Relaxed crystal structures

Ra2BaUO6 (Fm-3m), relaxed in r2SCAN:
{"group": "Fm-3m", "cell": {"a": 9.214}, "sites": [["Ra", "8c", 0.25, 0.25, 0.25], ["Ba", "4a", 0, 0, 0], ["U", "4b", 0.5, 0.5, 0.5], ["O", "24e", 0.2744, 0, 0]]}

Ba2ThTiO6 (Fm-3m), relaxed in r2SCAN:
{"group": "Fm-3m", "cell": {"a": 8.528}, "sites": [["Ba", "8c", 0.25, 0.25, 0.25], ["Th", "4a", 0, 0, 0], ["Ti", "4b", 0.5, 0.5, 0.5], ["O", "24e", 0.268, 0, 0]]}
